Relaxed surfaces of Sb3TaO7 (P-1)

Miller indices refer to the conventional cell with roughly a = 5.4 Å, b = 9.0 Å, c = 14.0 Å, alpha = 84.5°, beta = 88.5°, gamma = 89.8°. A slab's termination, or an adsorbate's site, needn't be the most stable one. Unless it was free, the lattice is the bulk crystal's, which may come from another functional.

A (10-1) slab (84 O, 36 Sb and 12 Ta atoms), relaxed in r2SCAN+rVV10 with the first 64 atoms held:
132
Lattice="8.8561 0 0 1.1038 14.5525 0 0 0 30.8035" pbc="T T F"
Sb 1.101 1.113 11.812
O 2.089 5.559 11.75
Sb 0.744 7.454 11.945
O 2.791 12.658 12.001
O 2.465 8.46 12.356
Sb 7.844 14.15 12.43
O 3.817 3.026 12.73
O 4.735 10.492 12.676
Sb 4.551 12.496 12.798
O 0.945 3.086 12.856
O 8.194 0.913 12.967
Sb 5.692 6.056 13.026
O 5.322 0.973 13.094
O 5.508 8.059 13.148
Sb 2.398 4.402 13.394
O 7.778 10.092 13.468
O 7.452 5.894 13.823
Sb 9.499 11.098 13.879
Sb 8.038 2.886 14.012
O 8.154 12.992 14.074
O 2.5 0.953 14.212
O 1.164 6.615 14.226
Ta 6.161 9.452 14.446
Ta 4.165 1.659 14.581
Sb 2.764 7.758 14.745
O 4.796 5.574 14.831
O 1.467 9.284 14.973
O 3.367 12.08 15.131
O 5.847 2.794 15.267
O 9.175 4.257 15.348
O 5.98 11.21 15.325
Sb 1.955 14.356 15.273
O 8.961 1.741 15.456
O 3.433 3.204 15.537
Sb 8.429 6.195 15.531
O 4.404 9.341 15.479
O 7.017 8.471 15.673
O 8.917 11.267 15.83
O 4.485 0.424 15.973
Sb 7.621 12.793 16.059
Ta 5.115 4.34 16.223
Ta 4.223 11.098 16.357
O 6.78 5.046 16.592
O 9.22 13.936 16.577
O 2.23 7.559 16.73
Sb 1.243 3.112 16.791
Sb 0.885 9.453 16.925
O 1.829 0.105 16.981
O 2.607 10.459 17.335
Sb 6.882 1.597 17.409
O 3.958 5.025 17.709
O 4.877 12.492 17.655
O 1.086 5.086 17.836
Sb 4.692 14.495 17.778
O 8.336 2.912 17.947
Sb 5.834 8.055 18.005
O 5.464 2.973 18.074
O 5.649 10.059 18.128
Sb 2.54 6.401 18.374
O 7.919 12.091 18.448
O 7.593 7.893 18.802
Sb 9.641 13.097 18.858
Sb 8.179 4.886 18.992
O 7.192 0.439 19.053
Sb 7.635 12.29 7.559
Sb 5.502 4.113 8.249
O 6.168 13.438 8.164
O 8.916 13.396 8.447
O 5.49 6.037 8.46
O 7.55 7.947 8.576
O 7.277 3.775 8.899
Sb 9.201 8.911 8.854
O 7.81 10.881 8.956
Sb 7.829 0.82 9.109
O 3.433 13.689 9.157
O 1.104 4.463 9.258
Ta 5.11 14.076 9.636
Sb 2.525 5.688 9.722
Ta 6.078 7.384 9.718
O 1.246 7.284 9.928
O 4.594 3.686 9.975
O 6.048 0.912 10.124
O 3.111 10.114 10.227
Sb 1.797 12.373 10.244
O 8.951 2.199 10.433
O 5.826 9.221 10.374
Sb 8.408 4.145 10.491
O 4.239 7.341 10.53
O 3.601 1.134 10.565
O 9.919 14.319 10.575
O 8.791 9.282 10.763
Sb 7.45 10.787 11.006
O 5.422 12.834 10.969
O 6.934 6.548 11.052
Ta 5.019 2.381 11.301
Ta 4.046 9.142 11.363
O 9.069 11.926 11.494
O 6.641 3.084 11.731
O 2.639 2.915 19.072
O 1.315 8.625 19.31
Ta 6.338 11.409 19.441
Ta 4.261 3.617 19.502
O 4.963 7.717 19.834
Sb 2.934 9.764 19.798
O 3.45 14.003 19.752
O 1.593 11.269 20.041
O 5.679 4.864 20.238
O 9.322 6.232 20.228
Sb 0.872 1.854 20.312
O 6.145 13.209 20.273
O 0.33 3.799 20.371
O 4.558 11.33 20.43
Sb 8.587 8.177 20.56
O 7.273 10.437 20.577
O 3.232 5.086 20.68
O 4.686 2.313 20.829
O 9.138 13.267 20.875
Sb 6.756 0.31 21.082
Ta 4.306 13.167 21.085
Ta 5.275 6.475 21.167
O 8.177 1.536 21.546
O 6.952 6.861 21.646
Sb 1.452 5.179 21.694
O 2.575 9.67 21.847
O 2.004 2.224 21.904
Sb 1.183 11.64 21.949
O 2.834 12.604 22.228
O 4.895 14.514 22.344
O 1.469 7.154 22.357
Sb 3.779 1.885 22.554
O 4.216 7.113 22.639
Sb 2.75 8.261 23.244

A (110) slab (84 O, 36 Sb and 12 Ta atoms), relaxed in r2SCAN+rVV10 with the first 60 atoms held:
132
Lattice="10.2342 0 0 0.7898 13.5157 0 0 0 29.8347" pbc="T T F"
O 5.139 12.838 11.918
Sb 7.164 13.457 11.968
O 8.832 0.501 12.131
Sb 1.186 4.084 12.09
O 6.244 6.366 12.344
O 10.848 11.277 12.257
Sb 7.757 5.037 12.414
O 9.909 8.353 12.545
O 0.577 5.922 12.65
Sb 2.729 9.239 12.782
O 9.872 2.998 12.938
O 4.242 7.91 12.851
O 0.864 0.259 13.064
Sb 9.3 10.191 13.106
Sb 3.322 0.819 13.228
O 5.347 1.438 13.277
O 2.328 3.698 13.608
O 6.376 4.164 13.676
Sb 4.766 5.849 13.657
Ta 9.708 1.371 13.881
O 7.239 8.982 14.247
O 8.487 6.311 14.306
Sb 5.523 11.044 14.256
Ta 10.464 6.805 14.426
O 3.615 10.171 14.355
O 7.218 12.52 14.587
O 4.42 12.787 14.553
O 7.866 1.486 14.663
O 1.958 7.773 14.665
Sb 6.066 2.523 14.839
Sb 1.727 11.943 14.996
O 0.575 1.945 15.247
O 5.835 6.693 15.17
O 10.161 12.98 15.172
O 3.373 1.678 15.281
Ta 7.563 7.661 15.409
O 4.178 4.294 15.479
O 9.54 8.154 15.529
Sb 2.27 3.422 15.578
O 0.554 5.483 15.588
Ta 8.319 13.094 15.953
Sb 3.027 8.616 16.178
O 1.417 10.302 16.158
O 5.465 10.767 16.227
Sb 3.681 0.131 16.607
O 2.446 13.028 16.558
Sb 8.727 4.274 16.729
O 6.139 0.691 16.771
O 8.155 11.467 16.896
O 3.551 6.556 16.984
Sb 5.064 5.227 17.053
O 7.216 8.543 17.184
O 8.119 6.112 17.29
Sb 10.27 9.429 17.421
O 1.549 8.099 17.49
O 7.179 3.188 17.578
O 8.406 0.449 17.704
Sb 6.607 10.381 17.745
Sb 0.629 1.009 17.867
O 2.654 1.628 17.917
Sb 3.514 3.752 7.645
O 8.961 6.39 7.746
Sb 10.458 5.188 7.896
O 3.233 5.613 8.233
O 1.956 2.972 8.55
O 3.512 0.573 8.65
Sb 6.002 0.852 8.668
O 7.841 1.563 8.672
O 9.069 4.131 8.938
O 4.867 3.344 8.998
Sb 7.557 5.665 9.034
O 0.925 6.138 9.504
Sb 8.267 10.914 9.612
Ta 2.183 1.293 9.65
O 9.735 8.951 9.823
O 7.08 12.71 9.845
O 0.164 1.313 9.902
Ta 3.02 6.546 9.916
O 4.613 7.553 10.012
O 6.145 10.264 9.965
O 9.838 12.254 9.963
Sb 8.763 2.409 10.153
Sb 4.692 11.583 10.24
O 5.872 1.52 10.613
O 6.877 4.286 10.616
O 8.566 6.476 10.558
O 2.551 13.07 10.589
Ta 10.211 7.557 10.783
O 1.939 7.886 10.829
O 3.085 2.163 10.984
Sb 4.982 3.353 10.995
O 3.237 5.246 11.127
Ta 10.969 12.906 11.29
Sb 5.683 8.538 11.415
O 4.127 10.063 11.494
O 8.17 10.646 11.598
O 9.857 3.82 18.237
O 3.666 4.402 18.34
Sb 2.11 5.927 18.42
Ta 7.058 1.559 18.545
O 4.556 9.22 18.707
Sb 2.811 11.112 18.84
O 4.708 12.303 18.851
O 5.854 6.58 19.006
Ta 7.816 6.908 19.052
O 5.242 1.395 19.246
O 0.916 10.179 19.219
O 1.921 12.945 19.221
O 9.461 7.99 19.277
Sb 3.101 2.883 19.595
Sb 9.264 12.056 19.682
O 3.18 6.912 19.823
O 8.189 2.211 19.871
O 1.648 4.202 19.869
Ta 4.773 7.919 19.918
O 7.629 13.152 19.932
O 0.713 1.755 19.989
O 8.293 5.515 20.012
Sb 9.76 3.551 20.222
Ta 5.61 13.172 20.184
O 6.868 8.328 20.33
Sb 10.47 8.8 20.801
O 2.926 11.122 20.836
O 8.958 10.335 20.896
Sb 1.002 0.098 21.167
O 3.492 0.376 21.185
O 10.186 12.903 21.163
O 5.837 11.493 21.285
O 4.56 8.852 21.602
Sb 7.569 9.277 21.938
O 9.066 8.076 22.089
Sb 4.279 10.713 22.19

A (100) slab (56 O, 24 Sb and 8 Ta atoms), relaxed in r2SCAN+rVV10 with the first 38 atoms held:
88
Lattice="8.8561 0 0 0.9624 13.5045 0 0 0 27.795" pbc="T T F"
O 0.945 1.053 11.564
O 3.226 8.552 11.628
O 8.776 7.539 11.978
O 3.462 12.075 12.037
Sb 0.744 5.449 12.327
Ta 4.082 7.187 12.406
Sb 2.398 2.077 12.549
Sb 8.038 0.441 12.564
Sb 1.813 10.615 12.599
Ta 5.127 12.595 12.64
Sb 5.692 3.751 12.816
Sb 7.479 8.873 12.754
O 2.465 6.233 13.079
O 7.452 3.306 13.497
O 5.447 10.934 13.479
O 1.067 12.349 13.484
O 5.508 5.568 13.669
O 9.078 9.744 13.657
O 6.81 13.397 13.697
O 3.433 0.175 14.098
O 1.164 3.828 14.138
O 4.735 8.004 14.126
O 0.319 1.223 14.311
O 4.796 2.638 14.316
O 2.791 10.266 14.298
O 7.778 7.339 14.716
Sb 2.764 4.699 15.041
Sb 4.551 9.821 14.979
Ta 5.115 0.977 15.155
Sb 8.429 2.957 15.196
Sb 7.844 11.495 15.246
Sb 2.205 13.131 15.231
Ta 6.161 6.385 15.389
Sb 0.643 8.123 15.468
O 6.78 1.497 15.758
O 1.467 6.033 15.817
O 7.017 5.02 16.167
O 9.298 12.519 16.231
Sb 5.505 3.646 7.539
O 7.295 2.997 7.808
O 1.18 3.847 8.476
O 5.656 5.245 8.631
O 0.353 1.156 8.816
O 6.78 13.305 8.777
O 4.638 2.507 8.957
Sb 8.517 2.96 9.356
O 7.555 7.204 9.432
Sb 2.561 4.724 9.564
Sb 7.639 11.605 9.759
Sb 2.117 13.325 9.916
Ta 5.2 1.036 10.008
Sb 9.16 8.08 10.08
Ta 6.152 6.152 10.267
O 1.274 6.033 10.418
O 9.223 12.577 10.645
O 6.647 1.673 10.825
O 7.995 9.773 10.947
O 4.294 5.819 10.968
O 6.445 12.439 11.13
O 7.017 4.919 11.239
O 2.144 3.669 11.279
O 3.753 0.925 11.369
O 5.884 7.603 11.573
O 4.359 5.969 16.222
O 6.49 12.647 16.426
O 8.099 9.903 16.516
O 3.226 8.653 16.556
O 3.798 1.133 16.665
O 2.248 3.799 16.848
O 5.949 7.753 16.827
O 3.595 11.899 16.97
O 1.02 0.995 17.15
O 8.969 7.539 17.377
Ta 4.09 7.42 17.528
Sb 1.083 5.492 17.715
Ta 5.042 12.536 17.787
Sb 8.126 0.247 17.879
Sb 2.604 1.967 18.036
Sb 7.682 8.848 18.231
O 2.688 6.368 18.363
Sb 1.725 10.612 18.439
O 5.604 11.065 18.838
O 3.463 0.267 19.019
O 1.033 12.416 18.979
O 4.587 8.327 19.164
O 9.063 9.725 19.319
O 2.948 10.575 19.987
Sb 4.737 9.926 20.256
